Relaxed surfaces of InAg2GaTe4 (I-4)

Miller indices refer to the conventional cell with roughly a = 6.3 Å, c = 12.3 Å. A slab's termination, or an adsorbate's site, needn't be the most stable one. Unless it was free, the lattice is the bulk crystal's, which may come from another functional.

A (101) slab (6 Ag, 3 Ga, 3 In and 12 Te atoms), relaxed in r2SCAN+rVV10 with the first 12 atoms held:
24
Lattice="6.3946 0 0 -3.1973 6.9889 0 0 0 30.7376" pbc="T T F"
Te 1.553 0.672 11.557
Ag 0 5.526 12.165
Te -1.518 3.334 12.886
Ga 0 1.3 13.587
Te 1.644 6.272 14.256
In 3.197 4.064 15.008
Te 1.518 1.913 15.648
Ag 0 6.827 16.43
Te -1.644 4.735 17.243
Ag 0 2.601 17.851
Te 4.877 0.408 18.572
Ga 3.197 5.364 19.273
Te -1.359 6.384 7.344
Te 4.762 2.188 8.319
Ga -0.395 4.424 8.621
In -0.019 0.108 9.287
Te 1.681 4.797 10.076
Ag 3.359 2.602 10.672
Te 1.69 3.291 19.929
In 3.317 1.135 20.799
Te -1.561 5.875 21.286
Ag -0.345 3.296 21.738
Ag -0.131 0.43 22.468
Te 4.275 1.922 23.274

A (101) slab (6 Ag, 3 Ga, 3 In and 12 Te atoms), relaxed in r2SCAN+rVV10 with the first 11 atoms held:
24
Lattice="6.3946 0 0 -3.1973 6.9889 0 0 0 30.677" pbc="T T F"
In 3.197 4.064 11.465
Te 1.518 1.913 12.105
Ag 0 6.827 12.886
Te -1.644 4.735 13.699
Ag 0 2.601 14.308
Te 4.877 0.408 15.029
Ga 3.197 5.364 15.729
Te 1.644 3.347 16.398
In 3.197 1.138 17.151
Te -1.68 5.976 17.791
Ag 0 3.901 18.572
Te 0.991 0.605 7.652
Ag 3.101 2.012 8.317
Ag -0.382 6.13 8.999
Te -1.38 3.47 9.39
Ga 0.077 1.312 9.97
Te 1.671 6.316 10.743
Te 4.746 1.792 19.384
Ag -3 6.815 20.106
Te 1.823 4.535 20.579
Ga 3.214 2.412 21.447
In -0.408 5.092 22.08
Te 1.589 0.564 22.357
Te 4.752 3.072 23.416

A (110) slab (6 Ag, 3 Ga, 3 In and 12 Te atoms), relaxed in r2SCAN+rVV10 with the first 8 atoms held:
24
Lattice="7.6856 0 0 -2.365 7.3126 0 0 0 25.819" pbc="T T F"
Te 0.035 2.801 11.722
In 0 0 11.811
Ag 2.66 3.656 11.811
Te 2.666 6.417 11.901
Te 3.917 2.631 14.047
Ga 3.843 0 14.072
Ag -1.183 3.656 14.072
Te -1.002 6.432 14.097
Te 2.589 6.465 6.746
Te -0.098 2.814 7.382
Ag 7.116 0.131 8.018
In 2.315 4.089 7.971
Ag 1.772 7.053 9.309
Te 4.004 2.625 9.601
Ga 6.437 3.647 9.567
Te -1.032 6.278 9.575
Te 2.792 6.449 16.177
In 2.577 3.652 16.311
Te -0.031 2.604 16.391
Ag -2.088 7.06 16.598
Ag 3.276 0.165 17.89
Ga 6.143 3.988 17.976
Te 3.902 2.822 18.632
Te -1.203 6.233 19.055

A (102) slab (10 Ag, 5 Ga, 5 In and 20 Te atoms), relaxed in r2SCAN+rVV10 with the first 8 atoms held:
40
Lattice="6.3946 0 0 0 17.8341 0 0 0 23.4968" pbc="T T F"
In 3.197 2.038 11.736
Te 1.644 4.372 11.727
Ga 3.197 6.497 11.736
Te 1.68 8.647 11.72
Ag 3.197 10.955 11.736
Ag 3.197 15.414 11.736
Te 1.518 17.63 11.657
Te 1.553 13.173 11.84
Te 1.414 4.408 6.725
Te 1.62 8.937 7.071
Te 1.591 13.1 7.237
Te 1.247 17.772 7.178
Ag 2.583 2.224 7.924
In 2.665 6.469 7.879
Ag 2.613 15.569 7.887
Ga 2.806 10.993 8.048
Ag 0.412 4.152 9.259
Ag 0.11 8.55 9.416
Ga 0.025 17.755 9.404
Te 4.878 2.077 9.485
Te 4.87 10.888 9.527
In 6.351 13.329 9.522
Te 4.809 15.618 9.49
Te 4.792 6.365 9.624
Te 5.032 15.373 13.829
Te 4.679 6.414 13.914
Te 4.839 10.944 13.95
Ga 6.347 13.05 13.947
Te 4.781 2.084 14.064
Ag 0.254 4.411 14.146
In 0.072 8.602 14.094
Ag 0.156 17.744 14.09
In 2.772 15.381 15.352
Ga 2.72 2.052 15.603
Ag 2.474 6.268 15.584
Ag 2.658 10.75 15.577
Te 1.376 13.15 16.147
Te 1.669 17.66 16.44
Te 1.342 8.584 16.496
Te 1.444 3.953 16.594
